Relaxed surfaces of HfIrGe (Pnma)

Miller indices refer to the conventional cell with roughly a = 6.5 Å, b = 4.0 Å, c = 7.5 Å. A slab's termination, or an adsorbate's site, needn't be the most stable one. Unless it was free, the lattice is the bulk crystal's, which may come from another functional.

A (210) slab with F added as an adsorbate (1 F, 16 Ge, 16 Hf and 16 Ir atoms), relaxed in RPBE with the first 24 atoms held:
49
Lattice="7.6252 0 0 0 10.478 0 0 0 24.1542" pbc="T T F"
Ge 0.994 0.439 6.063
Ge 2.819 5.678 6.063
Hf 2.31 2.966 6.694
Hf 1.503 8.205 6.694
Ge 4.811 2.04 6.948
Ge 6.627 7.279 6.948
Ir 3.289 0.029 7.133
Ir 0.523 5.268 7.133
Ir 7.242 2.136 7.396
Ir 4.196 7.375 7.396
Hf 5.293 4.783 7.499
Hf 6.144 10.022 7.499
Hf 1.439 0.701 9.003
Ge 0.875 3.56 8.987
Hf 2.373 5.94 9.003
Ge 2.938 8.799 8.987
Ir 3.365 2.944 9.221
Ir 0.448 8.183 9.221
Ir 4.353 0.189 9.835
Ir 7.084 5.428 9.835
Hf 6.09 2.328 9.897
Hf 5.347 7.567 9.897
Ge 4.697 4.787 10.292
Ge 6.741 10.026 10.292
Ge 2.9 1.551 11.348
Ge 0.872 6.786 11.373
Hf 2.254 9.267 11.744
Ir 0.489 0.976 11.831
Hf 1.487 4.001 11.766
Ir 3.272 6.141 11.835
Ir 4.241 3.387 12.352
Ir 7.167 8.655 12.412
Hf 5.235 0.42 12.618
Ge 4.672 8.034 12.643
Hf 6.167 5.636 12.689
Ge 6.656 2.815 12.787
Hf 2.27 1.574 14.109
Hf 1.514 6.816 14.135
Ir 3.398 9.438 14.239
Ir 0.461 4.167 14.303
Ge 2.956 4.307 14.523
Ir 7.048 1.096 14.565
Ir 4.398 6.362 14.551
Ge 0.973 9.564 14.684
Hf 6.123 8.621 14.934
Hf 5.434 3.424 15.382
Ge 4.754 0.618 15.551
Ge 6.756 5.971 15.562
F 5.328 3.367 17.3

A (210) slab with F added as an adsorbate (1 F, 16 Ge, 16 Hf and 16 Ir atoms), relaxed in RPBE with the first 24 atoms held:
49
Lattice="7.6252 0 0 0 10.478 0 0 0 24.1542" pbc="T T F"
Ge 0.994 0.439 6.063
Ge 2.819 5.678 6.063
Hf 2.31 2.966 6.694
Hf 1.503 8.205 6.694
Ge 4.811 2.04 6.948
Ge 6.627 7.279 6.948
Ir 3.289 0.029 7.133
Ir 0.523 5.268 7.133
Ir 7.242 2.136 7.396
Ir 4.196 7.375 7.396
Hf 5.293 4.783 7.499
Hf 6.144 10.022 7.499
Hf 1.439 0.701 9.003
Ge 0.875 3.56 8.987
Hf 2.373 5.94 9.003
Ge 2.938 8.799 8.987
Ir 3.365 2.944 9.221
Ir 0.448 8.183 9.221
Ir 4.353 0.189 9.835
Ir 7.084 5.428 9.835
Hf 6.09 2.328 9.897
Hf 5.347 7.567 9.897
Ge 4.697 4.787 10.292
Ge 6.741 10.026 10.292
Ge 2.874 1.519 11.371
Ge 0.891 6.771 11.364
Hf 2.342 9.185 11.635
Hf 1.52 4.021 11.705
Ir 0.5 0.888 11.896
Ir 3.284 6.15 11.858
Ir 4.261 3.363 12.383
Ir 7.169 8.576 12.452
Hf 5.207 0.472 12.643
Ge 6.794 2.832 12.706
Hf 6.165 5.656 12.699
Ge 4.695 8.071 12.654
Ge 1.019 9.93 14.067
Hf 2.351 1.829 14.177
Hf 1.482 6.999 14.201
Ir 0.342 4.367 14.308
Ir 3.399 9.366 14.289
Ge 2.816 4.544 14.542
Ir 6.924 1.126 14.609
Ir 4.382 6.509 14.632
Hf 5.145 3.242 14.912
Hf 6.156 8.808 14.963
Ge 4.589 0.651 15.615
Ge 6.361 5.595 15.72
F 0.279 7.818 15.871

A (210) slab (16 Ge, 16 Hf and 16 Ir atoms), relaxed in RPBE with the first 24 atoms held:
48
Lattice="7.6252 0 0 0 10.478 0 0 0 24.1542" pbc="T T F"
Ge 0.994 0.439 6.063
Ge 2.819 5.678 6.063
Hf 2.31 2.966 6.694
Hf 1.503 8.205 6.694
Ge 4.811 2.04 6.948
Ge 6.627 7.279 6.948
Ir 3.289 0.029 7.133
Ir 0.523 5.268 7.133
Ir 7.242 2.136 7.396
Ir 4.196 7.375 7.396
Hf 5.293 4.783 7.499
Hf 6.144 10.022 7.499
Hf 1.439 0.701 9.003
Ge 0.875 3.56 8.987
Hf 2.373 5.94 9.003
Ge 2.938 8.799 8.987
Ir 3.365 2.944 9.221
Ir 0.448 8.183 9.221
Ir 4.353 0.189 9.835
Ir 7.084 5.428 9.835
Hf 6.09 2.328 9.897
Hf 5.347 7.567 9.897
Ge 4.697 4.787 10.292
Ge 6.741 10.026 10.292
Ge 2.936 1.563 11.362
Ge 0.887 6.8 11.361
Ir 0.545 0.926 11.815
Hf 1.542 4.023 11.754
Ir 3.278 6.164 11.82
Hf 2.28 9.264 11.759
Ir 4.265 3.407 12.436
Ir 7.18 8.645 12.434
Hf 5.259 0.41 12.653
Ge 6.757 2.79 12.67
Hf 6.188 5.651 12.652
Ge 4.689 8.031 12.675
Hf 2.332 1.566 14.15
Hf 1.485 6.812 14.153
Ir 0.389 4.22 14.255
Ir 3.436 9.464 14.262
Ir 7.108 1.082 14.524
Ir 4.347 6.324 14.528
Ge 2.822 4.315 14.688
Ge 1.006 9.551 14.712
Hf 5.325 3.393 14.961
Hf 6.13 8.625 14.962
Ge 4.814 0.681 15.596
Ge 6.642 5.914 15.596
